Relaxed structures from a DFT study of Sn on Si's site next to interstitial C in Si (Fd-3m)

They can include metastable forms, forms that only their symmetry keeps from distorting, and reference structures, such as a clean host or a free molecule. Many lattices were held, and may come from another functional. Learned potentials proposed many of the starting structures, and made any amorphous part.

A supercell with the defect (1 C, 63 Si and 1 Sn atoms), relaxed in r2SCAN:
65
Lattice="10.8884 0 0 0 0 10.8885 0 -10.8885 0" pbc="T T T"
Si 0.681 -10.26 0.667
Si 6.121 -10.22 0.662
Si 8.851 -7.49 0.661
Si 8.899 -2.039 0.662
Si 3.292 -7.568 0.784
Si 6.2 -4.644 0.774
Si 0.614 -4.915 0.897
Si 3.517 -2.007 0.869
Si 4.774 -8.861 2.039
Si 10.21 -8.872 2.014
Si 7.499 -6.13 2.036
Si 7.512 -0.68 2.013
Si 10.187 -3.393 2.104
Si 2.035 -0.67 2.094
Si 2.023 -6.216 2.197
Si 4.842 -3.378 2.188
Si 3.41 -10.196 3.404
Si 8.84 -10.203 3.391
Si 6.125 -7.485 3.395
Si 8.823 -4.777 3.413
Si 0.676 -2.04 3.442
Si 6.173 -1.991 3.45
Si 0.63 -7.55 3.456
Si 3.411 -4.775 3.451
Si 2.042 -8.861 4.751
Si 7.484 -8.842 4.761
Si 4.779 -6.139 4.78
Si 10.174 -6.143 4.752
Si 2.044 -3.401 4.783
Si 7.487 -3.395 4.751
Si 10.192 -0.662 4.768
Si 4.782 -0.635 4.751
Si 0.661 -10.164 6.098
Si 6.122 -10.191 6.138
Si 3.399 -7.523 6.1
Si 8.836 -7.485 6.134
Si 0.628 -4.779 6.08
Si 6.154 -4.77 6.107
Si 3.422 -1.989 6.082
Si 8.798 -2.031 6.094
Si 1.992 -6.173 7.385
Si 10.143 -3.39 7.404
Si 4.833 -3.342 7.394
Si 2.051 -0.592 7.4
Si 4.757 -8.85 7.49
Si 10.206 -8.832 7.491
Si 7.508 -6.106 7.487
Si 7.481 -0.669 7.488
Si 3.128 -4.474 8.475
Si 0.728 -2.062 8.595
Si 6.125 -7.47 8.792
Si 3.387 -10.209 8.855
Si 8.879 -10.237 8.85
Si 0.689 -7.478 8.852
Si 8.862 -4.737 8.852
Si 6.125 -2.037 8.852
C 1.911 -3.318 9.061
Si 2.013 -8.871 10.219
Si 7.48 -8.844 10.189
Si 10.224 -6.111 10.207
Sn 4.556 -5.917 10.202
Si 7.515 -3.369 10.21
Si 10.298 -0.763 10.153
Si 4.741 -0.702 10.205
Si 2.157 -3.583 10.761

A supercell with the defect (1 C, 63 Si and 1 Sn atoms), relaxed in HSE06:
65
Lattice="10.8884 0 0 0 0 10.8885 0 -10.8885 0" pbc="T T T"
Si 0.68 -10.26 0.666
Si 6.122 -10.219 0.661
Si 8.851 -7.489 0.66
Si 8.9 -2.039 0.662
Si 3.293 -7.567 0.782
Si 6.198 -4.645 0.773
Si 0.616 -4.918 0.897
Si 3.522 -2.002 0.876
Si 4.775 -8.861 2.039
Si 10.209 -8.872 2.013
Si 7.499 -6.13 2.035
Si 7.513 -0.68 2.012
Si 10.19 -3.393 2.102
Si 2.035 -0.668 2.095
Si 2.025 -6.217 2.197
Si 4.844 -3.38 2.189
Si 3.41 -10.194 3.405
Si 8.84 -10.203 3.391
Si 6.125 -7.485 3.395
Si 8.823 -4.777 3.411
Si 0.677 -2.041 3.443
Si 0.629 -7.55 3.455
Si 3.41 -4.776 3.452
Si 6.174 -1.991 3.45
Si 10.173 -6.142 4.75
Si 2.04 -8.86 4.751
Si 7.484 -8.842 4.761
Si 4.779 -6.14 4.78
Si 2.044 -3.402 4.785
Si 7.488 -3.397 4.751
Si 10.192 -0.663 4.767
Si 4.781 -0.637 4.751
Si 0.662 -10.164 6.097
Si 6.121 -10.192 6.137
Si 3.4 -7.523 6.1
Si 8.836 -7.485 6.133
Si 0.626 -4.78 6.083
Si 6.154 -4.77 6.106
Si 3.422 -1.991 6.084
Si 8.796 -2.031 6.094
Si 1.992 -6.173 7.384
Si 10.142 -3.391 7.402
Si 4.832 -3.344 7.395
Si 2.049 -0.594 7.4
Si 4.756 -8.851 7.489
Si 10.206 -8.832 7.49
Si 7.507 -6.107 7.485
Si 7.481 -0.669 7.487
Si 3.124 -4.474 8.474
Si 0.728 -2.065 8.594
Si 6.121 -7.468 8.794
Si 3.386 -10.21 8.855
Si 8.879 -10.236 8.85
Si 0.689 -7.479 8.852
Si 8.861 -4.739 8.852
Si 6.126 -2.038 8.853
C 1.913 -3.316 9.067
Si 2.013 -8.871 10.218
Si 7.48 -8.842 10.187
Si 10.225 -6.111 10.206
Sn 4.554 -5.914 10.201
Si 7.516 -3.369 10.211
Si 10.299 -0.764 10.151
Si 4.743 -0.702 10.205
Si 2.153 -3.571 10.765

A supercell with the defect (1 C, 63 Si and 1 Sn atoms), relaxed in PBEsol:
65
Lattice="10.8884 0 0 0 0 10.8885 0 -10.8885 0" pbc="T T T"
Si 0.68 -10.261 0.67
Si 6.125 -10.225 0.662
Si 8.852 -7.495 0.654
Si 8.907 -2.041 0.662
Si 3.294 -7.571 0.786
Si 6.199 -4.635 0.782
Si 0.622 -4.931 0.901
Si 3.52 -2.019 0.857
Si 4.783 -8.862 2.036
Si 10.209 -8.872 2.015
Si 7.499 -6.137 2.028
Si 7.518 -0.684 2.013
Si 10.201 -3.392 2.099
Si 2.034 -0.685 2.082
Si 2.023 -6.23 2.21
Si 4.845 -3.37 2.201
Si 3.408 -10.202 3.387
Si 8.84 -10.204 3.392
Si 6.126 -7.484 3.396
Si 3.41 -4.776 3.448
Si 8.823 -4.777 3.399
Si 0.68 -2.042 3.447
Si 0.619 -7.554 3.467
Si 6.176 -1.979 3.46
Si 2.04 -8.874 4.741
Si 7.49 -3.397 4.744
Si 7.484 -8.841 4.762
Si 4.779 -6.139 4.78
Si 10.166 -6.135 4.756
Si 2.048 -3.404 4.788
Si 10.191 -0.662 4.77
Si 4.778 -0.623 4.755
Si 0.661 -10.166 6.101
Si 6.12 -10.181 6.147
Si 3.4 -7.536 6.088
Si 8.834 -7.485 6.138
Si 0.625 -4.775 6.087
Si 6.162 -4.775 6.104
Si 3.427 -1.992 6.085
Si 8.797 -2.034 6.094
Si 1.989 -6.189 7.372
Si 10.145 -3.385 7.413
Si 4.855 -3.335 7.393
Si 2.058 -0.59 7.402
Si 4.754 -8.839 7.5
Si 10.209 -8.828 7.492
Si 7.505 -6.107 7.497
Si 7.481 -0.666 7.485
Si 3.117 -4.462 8.427
Si 0.721 -2.044 8.605
Si 8.873 -10.227 8.846
Si 6.1 -7.442 8.812
Si 3.388 -10.206 8.857
Si 0.691 -7.479 8.856
Si 8.862 -4.735 8.855
Si 6.132 -2.03 8.859
C 1.879 -3.34 9.047
Si 2.013 -8.873 10.221
Si 7.467 -8.835 10.186
Si 10.225 -6.11 10.207
Sn 4.515 -5.87 10.218
Si 7.517 -3.368 10.212
Si 10.29 -0.751 10.153
Si 4.741 -0.699 10.205
Si 2.213 -3.654 10.747

A supercell with the defect (1 C, 63 Si and 1 Sn atoms), relaxed in RPBE:
65
Lattice="10.8884 0 0 0 0 10.8885 0 -10.8885 0" pbc="T T T"
Si 0.679 -10.261 0.669
Si 6.125 -10.223 0.66
Si 8.852 -7.492 0.656
Si 8.905 -2.039 0.662
Si 3.29 -7.576 0.79
Si 6.206 -4.634 0.785
Si 0.625 -4.929 0.897
Si 3.522 -2.016 0.861
Si 4.782 -8.864 2.038
Si 10.209 -8.872 2.014
Si 7.502 -6.135 2.032
Si 7.516 -0.682 2.012
Si 10.202 -3.393 2.095
Si 2.034 -0.682 2.083
Si 2.021 -6.229 2.208
Si 4.846 -3.372 2.199
Si 3.409 -10.203 3.391
Si 8.84 -10.204 3.392
Si 6.126 -7.484 3.395
Si 3.41 -4.777 3.448
Si 8.828 -4.776 3.403
Si 0.68 -2.042 3.444
Si 0.621 -7.555 3.466
Si 6.177 -1.981 3.458
Si 2.042 -8.871 4.744
Si 7.491 -3.397 4.746
Si 7.484 -8.841 4.762
Si 4.779 -6.14 4.779
Si 10.168 -6.139 4.757
Si 2.048 -3.404 4.786
Si 10.191 -0.664 4.768
Si 4.779 -0.628 4.755
Si 0.661 -10.166 6.098
Si 6.12 -10.183 6.144
Si 3.401 -7.532 6.091
Si 8.834 -7.485 6.138
Si 0.627 -4.776 6.086
Si 6.161 -4.774 6.103
Si 3.426 -1.992 6.085
Si 8.796 -2.032 6.094
Si 1.99 -6.187 7.375
Si 10.144 -3.386 7.41
Si 4.851 -3.338 7.394
Si 2.055 -0.591 7.401
Si 4.754 -8.844 7.497
Si 10.208 -8.831 7.491
Si 7.505 -6.106 7.495
Si 7.481 -0.665 7.486
Si 3.109 -4.457 8.434
Si 0.711 -2.038 8.604
Si 8.87 -10.225 8.849
Si 6.105 -7.449 8.805
Si 3.388 -10.209 8.856
Si 0.69 -7.481 8.854
Si 8.863 -4.736 8.854
Si 6.132 -2.031 8.857
C 1.876 -3.328 9.053
Si 2.012 -8.875 10.22
Si 7.468 -8.833 10.187
Si 10.226 -6.111 10.206
Sn 4.52 -5.876 10.22
Si 7.519 -3.367 10.212
Si 4.742 -0.701 10.205
Si 10.286 -0.748 10.153
Si 2.219 -3.65 10.749
